Relaxed structures: Fm-3m TiN(100) on Pnma InSbS3(001)

12 cells of TiN(100) on 3 of InSbS3(001), with [011] along [100]; the film is strained by +3.7% and −4.1% in the plane and +0.1% along its normal. The learned potential PET-MAD placed the film on the substrate, for up to three pairs of terminations. DFT then relaxed up to 6 Å on each side of the interface, with the rest of the substrate held and the rest of the film rigid, and the same atoms of each slab alone.

The interface (18 In, 72 N, 54 S, 18 Sb and 72 Ti atoms), relaxed in r2SCAN+rVV10:
234
Lattice="0 9.3148 0 -11.4809 0 0 0 0 44.8" pbc="T T F"
S -8.61 7.647 6.602
S -4.783 7.647 6.602
S -0.956 7.647 6.602
Sb -10.518 9.114 7.533
Sb -6.692 9.114 7.533
Sb -2.865 9.114 7.533
S -10.522 4.524 7.727
S -6.695 4.524 7.727
S -2.868 4.524 7.727
In -8.607 5.961 8.615
In -4.78 5.961 8.615
In -0.953 5.961 8.615
S -8.612 1.451 9.169
S -4.785 1.451 9.169
S -0.958 1.451 9.169
S -10.52 7.773 9.591
S -6.693 7.773 9.591
S -2.866 7.773 9.591
In -10.519 3.293 9.949
In -6.692 3.293 9.949
In -2.865 3.293 9.949
S -8.605 4.712 10.888
S -4.778 4.712 10.888
S -0.951 4.712 10.888
Sb -8.61 0.223 11.355
Sb -4.783 0.223 11.355
Sb -0.956 0.223 11.355
S -10.524 1.771 12.093
S -6.697 1.771 12.093
S -2.87 1.771 12.093
S -10.524 6.428 13.251
S -6.697 6.428 13.251
S -2.87 6.428 13.251
Sb -8.611 4.899 14.033
Sb -4.784 4.899 14.033
Sb -0.957 4.899 14.033
S -8.611 0.031 14.448
S -4.784 0.031 14.448
S -0.957 0.031 14.448
In -10.524 7.915 15.404
In -6.697 7.915 15.404
In -2.87 7.915 15.404
S -10.524 3.176 15.782
S -6.697 3.176 15.782
S -2.87 3.176 15.782
S -8.611 6.138 16.229
S -4.784 6.138 16.229
S -0.957 6.138 16.229
In -8.611 1.4 16.607
In -4.784 1.4 16.607
In -0.957 1.4 16.607
S -10.524 9.284 17.563
S -6.697 9.284 17.563
S -2.87 9.284 17.563
Sb -10.524 4.416 17.978
Sb -6.697 4.416 17.978
Sb -2.87 4.416 17.978
S -8.611 2.887 18.76
S -4.784 2.887 18.76
S -0.957 2.887 18.76
S -8.611 7.544 19.918
S -4.784 7.544 19.918
S -0.957 7.544 19.918
Sb -10.46 9.053 20.501
Sb -2.933 9.054 20.502
Sb -6.695 0.287 20.859
S -6.697 4.626 21.13
S -10.567 4.603 21.248
S -2.826 4.602 21.248
In -8.605 6.059 22.006
In -4.788 6.058 22.006
In -0.956 6.114 22.118
S -8.484 1.485 22.205
S -4.909 1.489 22.204
S -0.956 1.699 22.478
S -10.584 7.91 22.886
S -2.81 7.908 22.886
S -6.696 7.815 23.045
In -6.696 3.292 23.295
In -10.577 3.473 23.501
In -2.814 3.472 23.501
Sb -0.957 0.135 24.336
S -8.567 4.814 24.315
S -4.825 4.812 24.314
Sb -8.549 9.184 24.379
Sb -4.84 9.174 24.388
S -0.955 4.901 24.542
S -6.695 1.498 25.145
S -10.35 1.63 25.181
S -3.044 1.629 25.182
N -11.021 0.211 27.626
N -2.383 0.211 27.627
N -8.148 0.251 27.606
N -5.256 0.252 27.608
Ti -9.61 1.807 27.63
Ti -6.702 1.809 27.63
Ti -3.794 1.807 27.63
N -11.016 3.384 27.603
N -8.141 3.358 27.575
N -5.263 3.358 27.575
N -2.388 3.385 27.603
Ti -0.961 4.912 27.608
N -11.001 6.465 27.551
N -8.132 6.459 27.568
N -5.272 6.459 27.568
N -2.402 6.465 27.551
Ti -0.962 1.81 27.69
Ti -9.551 4.912 27.654
Ti -6.702 4.914 27.672
Ti -3.853 4.912 27.653
Ti -9.557 8 27.677
Ti -6.702 7.994 27.675
Ti -3.848 8.001 27.675
Ti -0.961 8.01 27.689
N -0.962 4.905 29.647
Ti -10.997 0.251 29.706
Ti -8.134 0.272 29.699
Ti -5.27 0.272 29.699
Ti -2.407 0.25 29.706
N -9.577 1.805 29.677
N -6.702 1.803 29.684
N -3.826 1.806 29.677
N -0.962 1.805 29.674
Ti -8.139 3.328 29.692
Ti -5.265 3.328 29.692
Ti -11.005 3.364 29.695
Ti -2.399 3.365 29.696
N -9.567 4.903 29.654
N -6.702 4.9 29.659
N -3.837 4.903 29.654
Ti -11.012 6.448 29.701
Ti -2.393 6.448 29.701
Ti -8.143 6.457 29.705
Ti -5.261 6.457 29.705
N -9.57 8.011 29.664
N -6.702 8.012 29.664
N -3.834 8.011 29.664
N -0.962 8.009 29.671
N -11.008 0.245 31.824
N -8.137 0.248 31.821
N -5.267 0.248 31.821
N -2.396 0.245 31.824
Ti -9.577 1.801 31.776
Ti -6.702 1.801 31.78
Ti -3.827 1.801 31.776
Ti -0.962 1.802 31.769
N -11.008 3.357 31.818
N -8.137 3.354 31.818
N -5.267 3.354 31.818
N -2.396 3.357 31.818
Ti -9.571 4.908 31.767
Ti -6.702 4.909 31.766
Ti -3.833 4.908 31.767
Ti -0.961 4.912 31.772
N -11.007 6.457 31.817
N -8.136 6.457 31.82
N -5.268 6.457 31.82
N -2.397 6.457 31.817
Ti -9.571 8.007 31.775
Ti -6.702 8.008 31.771
Ti -3.833 8.007 31.775
Ti -0.961 8.003 31.779
Ti -11.008 0.248 33.919
Ti -8.138 0.248 33.919
Ti -5.268 0.248 33.919
Ti -2.397 0.248 33.919
N -9.571 1.8 33.893
N -6.701 1.8 33.893
N -3.831 1.8 33.893
N -0.961 1.8 33.893
Ti -11.008 3.353 33.919
Ti -8.138 3.353 33.919
Ti -5.268 3.353 33.919
Ti -2.397 3.353 33.919
N -9.571 4.905 33.893
N -6.701 4.905 33.893
N -3.831 4.905 33.893
N -0.961 4.905 33.893
Ti -11.008 6.458 33.919
Ti -8.138 6.458 33.919
Ti -5.268 6.458 33.919
Ti -2.397 6.458 33.919
N -9.571 8.01 33.893
N -6.701 8.01 33.893
N -3.831 8.01 33.893
N -0.961 8.01 33.893
N -11.006 0.247 36.021
N -8.136 0.247 36.021
N -5.266 0.247 36.021
N -2.396 0.247 36.021
Ti -9.573 1.799 36.002
Ti -6.703 1.799 36.002
Ti -3.832 1.799 36.002
Ti -0.962 1.799 36.002
N -11.006 3.351 36.021
N -8.136 3.351 36.021
N -5.266 3.351 36.021
N -2.396 3.351 36.021
Ti -9.573 4.904 36.002
Ti -6.703 4.904 36.002
Ti -3.832 4.904 36.002
Ti -0.962 4.904 36.002
N -11.006 6.456 36.021
N -8.136 6.456 36.021
N -5.266 6.456 36.021
N -2.396 6.456 36.021
Ti -9.573 8.009 36.002
Ti -6.703 8.009 36.002
Ti -3.832 8.009 36.002
Ti -0.962 8.009 36.002
Ti -11.007 0.246 38.002
Ti -8.137 0.246 38.002
Ti -5.266 0.246 38.002
Ti -2.396 0.246 38.002
Ti -11.007 3.351 38.002
Ti -8.137 3.351 38.002
Ti -5.266 3.351 38.002
Ti -2.396 3.351 38.002
Ti -11.007 6.456 38.002
Ti -8.137 6.456 38.002
Ti -5.266 6.456 38.002
Ti -2.396 6.456 38.002
N -9.571 1.8 38.181
N -6.7 1.8 38.181
N -3.83 1.8 38.181
N -0.96 1.8 38.181
N -9.571 4.905 38.181
N -6.7 4.905 38.181
N -3.83 4.905 38.181
N -0.96 4.905 38.181
N -9.571 8.01 38.181
N -6.7 8.01 38.181
N -3.83 8.01 38.181
N -0.96 8.01 38.181

The strained slab of Fm-3m TiN(100) alone (72 N and 72 Ti atoms), relaxed in r2SCAN+rVV10:
144
Lattice="0 9.3148 0 -11.4809 0 0 0 0 24" pbc="T T F"
N -11.007 0.235 6.683
N -8.136 0.235 6.683
N -5.266 0.235 6.683
N -2.396 0.235 6.683
N -11.007 3.34 6.683
N -8.136 3.34 6.683
N -5.266 3.34 6.683
N -2.396 3.34 6.683
N -11.006 6.445 6.683
N -8.136 6.445 6.683
N -5.266 6.445 6.683
N -2.396 6.445 6.683
Ti -9.572 1.788 6.853
Ti -6.701 1.788 6.853
Ti -3.831 1.788 6.853
Ti -0.961 1.788 6.853
Ti -9.572 4.893 6.853
Ti -6.701 4.893 6.853
Ti -3.831 4.893 6.853
Ti -0.961 4.893 6.853
Ti -9.571 7.998 6.853
Ti -6.701 7.997 6.853
Ti -3.831 7.998 6.853
Ti -0.961 7.997 6.853
N -9.572 1.788 8.825
N -6.701 1.788 8.825
N -3.831 1.788 8.825
N -0.961 1.788 8.825
N -9.572 4.893 8.825
N -6.701 4.893 8.825
N -3.831 4.893 8.825
N -0.961 4.893 8.825
N -9.572 7.998 8.825
N -6.701 7.998 8.825
N -3.831 7.998 8.825
N -0.961 7.998 8.825
Ti -11.007 0.236 8.857
Ti -8.136 0.236 8.857
Ti -5.266 0.236 8.857
Ti -2.396 0.236 8.857
Ti -11.007 3.341 8.857
Ti -8.136 3.341 8.857
Ti -5.266 3.341 8.857
Ti -2.396 3.341 8.857
Ti -11.007 6.446 8.857
Ti -8.136 6.445 8.857
Ti -5.266 6.446 8.857
Ti -2.396 6.445 8.857
Ti -9.571 1.788 10.916
Ti -6.701 1.788 10.916
Ti -3.831 1.788 10.916
Ti -0.96 1.788 10.916
Ti -9.571 4.893 10.916
Ti -6.701 4.893 10.916
Ti -3.831 4.893 10.916
Ti -0.96 4.893 10.916
Ti -9.571 7.998 10.916
Ti -6.701 7.998 10.916
Ti -3.831 7.998 10.916
Ti -0.96 7.998 10.916
N -11.006 0.235 10.972
N -8.136 0.235 10.972
N -5.266 0.235 10.972
N -2.396 0.235 10.972
N -11.006 3.34 10.972
N -8.136 3.34 10.972
N -5.266 3.34 10.972
N -2.396 3.34 10.972
N -11.006 6.445 10.972
N -8.136 6.445 10.972
N -5.266 6.445 10.972
N -2.396 6.445 10.972
N -9.57 1.788 13.044
N -6.7 1.788 13.044
N -3.83 1.788 13.044
N -0.96 1.788 13.044
N -9.57 4.893 13.044
N -6.7 4.893 13.044
N -3.83 4.893 13.044
N -0.96 4.893 13.044
N -9.57 7.998 13.044
N -6.7 7.998 13.044
N -3.83 7.998 13.044
N -0.96 7.998 13.044
Ti -11.007 0.236 13.07
Ti -8.137 0.236 13.07
Ti -5.266 0.236 13.07
Ti -2.396 0.236 13.07
Ti -11.007 3.341 13.07
Ti -8.137 3.341 13.07
Ti -5.266 3.341 13.07
Ti -2.396 3.341 13.07
Ti -11.007 6.446 13.07
Ti -8.137 6.446 13.07
Ti -5.266 6.446 13.07
Ti -2.396 6.446 13.07
N -11.005 0.235 15.172
N -8.135 0.235 15.172
N -5.265 0.235 15.172
N -2.395 0.235 15.172
Ti -9.572 1.787 15.153
Ti -6.702 1.787 15.153
Ti -3.831 1.787 15.153
Ti -0.961 1.787 15.153
N -11.005 3.34 15.172
N -8.135 3.34 15.172
N -5.265 3.34 15.172
N -2.395 3.34 15.172
Ti -9.572 4.892 15.153
Ti -6.702 4.892 15.153
Ti -3.831 4.892 15.153
Ti -0.961 4.892 15.153
N -11.005 6.444 15.172
N -8.135 6.444 15.172
N -5.265 6.444 15.172
N -2.395 6.444 15.172
Ti -9.572 7.997 15.153
Ti -6.702 7.997 15.153
Ti -3.831 7.997 15.153
Ti -0.961 7.997 15.153
Ti -11.006 0.234 17.152
Ti -8.136 0.234 17.152
Ti -5.265 0.234 17.152
Ti -2.395 0.234 17.152
Ti -11.006 3.339 17.152
Ti -8.136 3.339 17.152
Ti -5.265 3.339 17.152
Ti -2.395 3.339 17.152
Ti -11.006 6.444 17.152
Ti -8.136 6.444 17.152
Ti -5.265 6.444 17.152
Ti -2.395 6.444 17.152
N -9.57 1.788 17.332
N -6.699 1.788 17.332
N -3.829 1.788 17.332
N -0.959 1.788 17.332
N -9.57 4.893 17.332
N -6.699 4.893 17.332
N -3.829 4.893 17.332
N -0.959 4.893 17.332
N -9.57 7.998 17.332
N -6.699 7.998 17.332
N -3.829 7.998 17.332
N -0.959 7.998 17.332
